Relaxed structures: NbVO5

In NbVO5, one V atom in 4 was replaced by Ge, Ru or Ir. All runs used one cell of 28 atoms, in which the atoms and the lattice relaxed.

Ge substituting for V in NbVO5 (Pnma), 1 in 4, relaxed in r2SCAN:
28
Lattice="0 5.5551 0 -0.0014 0 6.9759 11.9023 0 -0.0025" pbc="T T T"
O 2.426 1.389 0.193
V 7.798 4.166 0.229
Nb 0.748 1.389 1.053
O 7.425 2.795 1.134
O 7.425 5.538 1.134
O 5.028 1.389 1.297
O 10.967 1.389 2.197
Nb 6.566 1.389 2.428
O 1.428 2.788 2.377
O 1.428 5.545 2.377
O 8.405 1.389 3.276
V 1.838 4.166 3.275
O 5.985 2.794 3.534
O 5.985 5.539 3.534
V 10.067 1.389 3.635
O 3.529 4.166 3.596
O 10.461 0.002 4.554
O 10.461 2.776 4.554
O 0.966 4.166 4.736
Nb 5.166 4.166 4.709
O 4.477 2.788 5.845
O 6.877 4.166 5.776
Nb 11.177 4.166 5.845
O 4.477 5.545 5.845
Ge 4.122 1.389 6.799
O 9.487 4.166 6.778
O 11.898 0 6.944
O 11.898 2.777 6.944

Ge substituting for V in NbVO5 (Pnma), 1 in 4, relaxed in PBEsol:
28
Lattice="0 5.5511 0 0.0002 0 6.9804 11.901 0 0.0003" pbc="T T T"
O 2.422 1.388 0.2
V 7.794 4.163 0.232
Nb 0.744 1.388 1.06
O 7.427 2.79 1.143
O 7.427 5.536 1.143
O 5.042 1.388 1.299
O 10.99 1.388 2.219
Nb 6.579 1.388 2.427
O 1.436 2.785 2.37
O 1.436 5.541 2.37
O 8.41 1.388 3.263
V 1.835 4.163 3.274
O 5.991 2.794 3.536
O 5.991 5.533 3.536
V 10.07 1.388 3.649
O 3.521 4.163 3.611
O 10.449 0.002 4.571
O 10.449 2.774 4.571
O 0.942 4.163 4.728
Nb 5.172 4.163 4.702
O 4.478 2.789 5.838
O 6.863 4.163 5.791
O 4.478 5.538 5.838
Nb 11.178 4.163 5.853
Ge 4.127 1.388 6.802
O 9.48 4.163 6.773
O 11.893 0 6.955
O 11.893 2.775 6.955

Ru substituting for V in NbVO5 (Pnma), 1 in 4, spin-polarized, relaxed in r2SCAN:
28
Lattice="0 5.5659 0 0.0484 0 7.0185 11.9407 0 0.0823" pbc="T T T"
O 11.915 2.785 0.1
O 11.915 5.564 0.1
O 2.392 1.391 0.185
V 7.781 4.174 0.229
O 7.407 0.003 1.128
Nb 0.716 1.391 1.115
O 7.407 2.78 1.128
O 4.983 1.391 1.449
O 11.054 1.391 2.359
O 1.482 2.793 2.404
O 1.482 5.556 2.404
Nb 6.793 1.391 2.508
V 1.867 4.174 3.3
O 8.47 1.391 3.397
O 6.039 2.785 3.549
O 6.039 5.564 3.549
O 3.567 4.174 3.625
V 10.174 1.391 3.821
Nb 5.271 4.174 4.61
O 10.539 0.011 4.698
O 10.539 2.772 4.698
O 0.976 4.174 4.769
O 6.895 4.174 5.829
O 4.494 2.817 5.87
O 4.494 5.532 5.87
Nb 11.301 4.174 6.034
O 9.515 4.174 6.844
Ru 4.234 1.391 6.905

Ru substituting for V in NbVO5 (Pnma), 1 in 4, spin-polarized, relaxed in PBEsol:
28
Lattice="0 5.5747 0 0.002 0 7.0107 11.9337 0 0.0034" pbc="T T T"
O 11.912 2.791 0.026
O 11.912 5.571 0.026
O 2.387 1.394 0.221
V 7.805 4.181 0.2
Nb 0.673 1.394 1.14
O 7.455 2.793 1.109
O 7.455 5.569 1.109
O 5.073 1.394 1.302
O 11.013 1.394 2.277
Nb 6.743 1.394 2.421
O 1.448 2.795 2.409
O 1.448 5.568 2.409
O 8.432 1.394 3.341
V 1.832 4.181 3.301
O 6 -0.001 3.494
O 6 2.788 3.494
O 3.525 4.181 3.633
V 10.123 1.394 3.747
O 10.497 0.01 4.624
O 10.497 2.778 4.624
Nb 5.274 4.181 4.556
O 0.935 4.181 4.77
O 4.449 2.832 5.828
O 6.828 4.181 5.806
O 4.449 5.531 5.828
Nb 11.256 4.181 5.94
Ru 4.134 1.394 6.805
O 9.476 4.181 6.754

Ir substituting for V in NbVO5 (Pnma), 1 in 4, relaxed in r2SCAN:
28
Lattice="-0.1095 5.5605 0.0138 -0.0088 0.0164 7.0679 11.7028 -0.2318 -0.0125" pbc="T T T"
O 11.613 2.604 -0.002
O 0.013 0.047 0.065
V 7.502 3.945 0.208
O 2.415 1.546 0.354
O 7.24 -0.091 0.914
Nb 0.732 1.502 1.125
O 7.122 2.708 1.273
O 4.786 1.105 1.408
O 10.786 1.169 2.304
Nb 6.552 1.028 2.4
O 1.455 0.131 2.505
O 1.27 2.943 2.472
O 8.218 1.249 3.298
V 1.701 4.297 3.369
O 5.99 5.088 3.435
O 5.604 2.28 3.634
O 3.42 4.219 3.643
V 9.917 1.24 3.755
Nb 5.08 3.779 4.522
O 10.262 2.651 4.603
O 10.252 -0.117 4.708
O 0.876 4.32 4.877
O 4.785 0.088 5.721
O 3.84 2.919 5.892
O 6.531 3.732 5.868
Nb 10.962 4.036 6
Ir 4.177 1.32 6.758
O 9.141 3.929 6.838

Ir substituting for V in NbVO5 (Pnma), 1 in 4, relaxed in PBEsol:
28
Lattice="-0.1093 5.5583 0.0175 -0.0182 0.0208 7.0783 11.7012 -0.2314 -0.0281" pbc="T T T"
O 0.011 0.062 0.048
O 11.614 2.619 0.001
V 7.506 3.942 0.213
O 2.419 1.55 0.365
O 7.247 -0.117 0.946
Nb 0.728 1.488 1.133
O 7.167 2.683 1.269
O 4.834 1.139 1.365
O 10.798 1.18 2.299
Nb 6.546 1.051 2.398
O 1.446 0.117 2.494
O 1.285 2.925 2.477
O 8.222 1.231 3.289
V 1.693 4.284 3.374
O 5.961 5.114 3.458
O 5.624 2.308 3.623
V 9.916 1.236 3.748
O 3.409 4.213 3.665
Nb 5.081 3.797 4.531
O 10.245 2.642 4.618
O 10.252 -0.128 4.688
O 0.851 4.304 4.874
O 4.752 0.098 5.71
O 3.788 2.916 5.868
O 6.482 3.742 5.903
Nb 10.951 4.029 5.993
Ir 4.151 1.334 6.746
O 9.124 3.949 6.81
